Relaxed structures: AgAlO2

In AgAlO2, one Ag atom in 7 was replaced by As, Ru or Ta. All runs used one cell of 28 atoms, in which the atoms and the lattice relaxed.

As substituting for Ag in AgAlO2 (R-3m), 1 in 7, spin-polarized, relaxed in r2SCAN:
{"group": "R-3", "cell": {"a": 7.602, "c": 18.485}, "sites": [["Ag", "18f", 0.0514, 0.81, 0.6668], ["Al", "3b", 0, 0, 0.5], ["Al", "18f", 0.0477, 0.8088, 0.1669], ["As", "3a", 0, 0, 0], ["O", "6c", 0, 0, 0.1137], ["O", "18f", 0.0471, 0.8101, 0.782], ["O", "18f", 0.0478, 0.8099, 0.5518]]}

As substituting for Ag in AgAlO2 (R-3m), 1 in 7, spin-polarized, relaxed in PBEsol (doubtful):
{"group": "R-3", "cell": {"a": 7.594, "c": 18.384}, "sites": [["Ag", "18f", 0.0548, 0.8121, 0.6667], ["Al", "3b", 0, 0, 0.5], ["Al", "18f", 0.0477, 0.8092, 0.1671], ["As", "3a", 0, 0, 0], ["O", "6c", 0, 0, 0.114], ["O", "18f", 0.0474, 0.8099, 0.7812], ["O", "18f", 0.0479, 0.81, 0.5523]]}

As substituting for Ag in AgAlO2 (R-3m), 1 in 7, spin-polarized, relaxed in r2SCAN+rVV10:
{"group": "R-3", "cell": {"a": 7.576, "c": 18.443}, "sites": [["Ag", "18f", 0.0513, 0.2413, 0.6668], ["Al", "3b", 0, 0, 0.5], ["Al", "18f", 0.0477, 0.2388, 0.1669], ["As", "3a", 0, 0, 0], ["O", "6c", 0, 0, 0.1137], ["O", "18f", 0.0471, 0.2371, 0.7818], ["O", "18f", 0.0477, 0.2379, 0.5519]]}

Ru substituting for Ag in AgAlO2 (R-3m), 1 in 7, spin-polarized, relaxed in r2SCAN:
{"group": "R-3", "cell": {"a": 7.612, "c": 18.392}, "sites": [["Ag", "18f", 0.0503, 0.81, 0.6673], ["Al", "3b", 0, 0, 0.5], ["Al", "18f", 0.0474, 0.8078, 0.1662], ["O", "6c", 0, 0, 0.1105], ["O", "18f", 0.0461, 0.8115, 0.7828], ["O", "18f", 0.048, 0.8104, 0.552], ["Ru", "3a", 0, 0, 0]]}

Ru substituting for Ag in AgAlO2 (R-3m), 1 in 7, spin-polarized, relaxed in PBEsol:
{"group": "R-3", "cell": {"a": 7.613, "c": 18.301}, "sites": [["Ag", "18f", 0.0522, 0.8108, 0.6675], ["Al", "3b", 0, 0, 0.5], ["Al", "18f", 0.0474, 0.8068, 0.1663], ["O", "6c", 0, 0, 0.1084], ["O", "18f", 0.0456, 0.8122, 0.7829], ["O", "18f", 0.0484, 0.8109, 0.5524], ["Ru", "3a", 0, 0, 0]]}

Ru substituting for Ag in AgAlO2 (R-3m), 1 in 7, spin-polarized, relaxed in r2SCAN+rVV10:
{"group": "R-3", "cell": {"a": 7.586, "c": 18.354}, "sites": [["Ag", "18f", 0.0501, 0.2401, 0.6673], ["Al", "3b", 0, 0, 0.5], ["Al", "18f", 0.0474, 0.2396, 0.1662], ["O", "6c", 0, 0, 0.1104], ["O", "18f", 0.0461, 0.2346, 0.7827], ["O", "18f", 0.048, 0.2376, 0.5521], ["Ru", "3a", 0, 0, 0]]}

Ru substituting for Ag in AgAlO2 (R-3m), 1 in 7, spin-polarized, relaxed in HSE06:
{"group": "R-3", "cell": {"a": 7.631, "c": 18.327}, "sites": [["Ag", "18f", 0.0486, 0.2401, 0.6672], ["Al", "3b", 0, 0, 0.5], ["Al", "18f", 0.0475, 0.2393, 0.1662], ["O", "6c", 0, 0, 0.1108], ["O", "18f", 0.0463, 0.2351, 0.7826], ["O", "18f", 0.0478, 0.2377, 0.5521], ["Ru", "3a", 0, 0, 0]]}

Ta substituting for Ag in AgAlO2 (R-3m), 1 in 7, spin-polarized, relaxed in r2SCAN:
{"group": "R-3", "cell": {"a": 7.638, "c": 18.636}, "sites": [["Ag", "18f", 0.0495, 0.2391, 0.668], ["Al", "3b", 0, 0, 0.5], ["Al", "18f", 0.0474, 0.244, 0.1674], ["O", "6c", 0, 0, 0.1057], ["O", "18f", 0.0442, 0.2307, 0.7851], ["O", "18f", 0.0493, 0.2368, 0.5515], ["Ta", "3a", 0, 0, 0]]}

Ta substituting for Ag in AgAlO2 (R-3m), 1 in 7, spin-polarized, relaxed in PBEsol:
{"group": "R-3", "cell": {"a": 7.635, "c": 18.552}, "sites": [["Ag", "18f", 0.0506, 0.2406, 0.6679], ["Al", "3b", 0, 0, 0.5], ["Al", "18f", 0.0474, 0.244, 0.1675], ["O", "6c", 0, 0, 0.1056], ["O", "18f", 0.0443, 0.231, 0.7845], ["O", "18f", 0.0496, 0.237, 0.5519], ["Ta", "3a", 0, 0, 0]]}

Ta substituting for Ag in AgAlO2 (R-3m), 1 in 7, spin-polarized, relaxed in r2SCAN+rVV10:
{"group": "R-3", "cell": {"a": 7.612, "c": 18.586}, "sites": [["Ag", "18f", 0.0493, 0.8104, 0.6679], ["Al", "3b", 0, 0, 0.5], ["Al", "18f", 0.0474, 0.8036, 0.1673], ["O", "6c", 0, 0, 0.1059], ["O", "18f", 0.0443, 0.8134, 0.7848], ["O", "18f", 0.0493, 0.8124, 0.5517], ["Ta", "3a", 0, 0, 0]]}

Ta substituting for Ag in AgAlO2 (R-3m), 1 in 7, spin-polarized, relaxed in HISS:
{"group": "R-3", "cell": {"a": 7.644, "c": 18.462}, "sites": [["Ag", "18f", 0.0493, 0.8107, 0.668], ["Al", "3b", 0, 0, 0.5], ["Al", "18f", 0.0475, 0.8034, 0.1674], ["O", "6c", 0, 0, 0.1062], ["O", "18f", 0.044, 0.8133, 0.7849], ["O", "18f", 0.0489, 0.8124, 0.5517], ["Ta", "3a", 0, 0, 0]]}

Ta substituting for Ag in AgAlO2 (R-3m), 1 in 7, spin-polarized, relaxed in HSE06:
{"group": "R-3", "cell": {"a": 7.664, "c": 18.565}, "sites": [["Ag", "18f", 0.05, 0.2395, 0.6681], ["Al", "3b", 0, 0, 0.5], ["Al", "18f", 0.0475, 0.2444, 0.1674], ["O", "6c", 0, 0, 0.1056], ["O", "18f", 0.0439, 0.2304, 0.7851], ["O", "18f", 0.0492, 0.2366, 0.5516], ["Ta", "3a", 0, 0, 0]]}
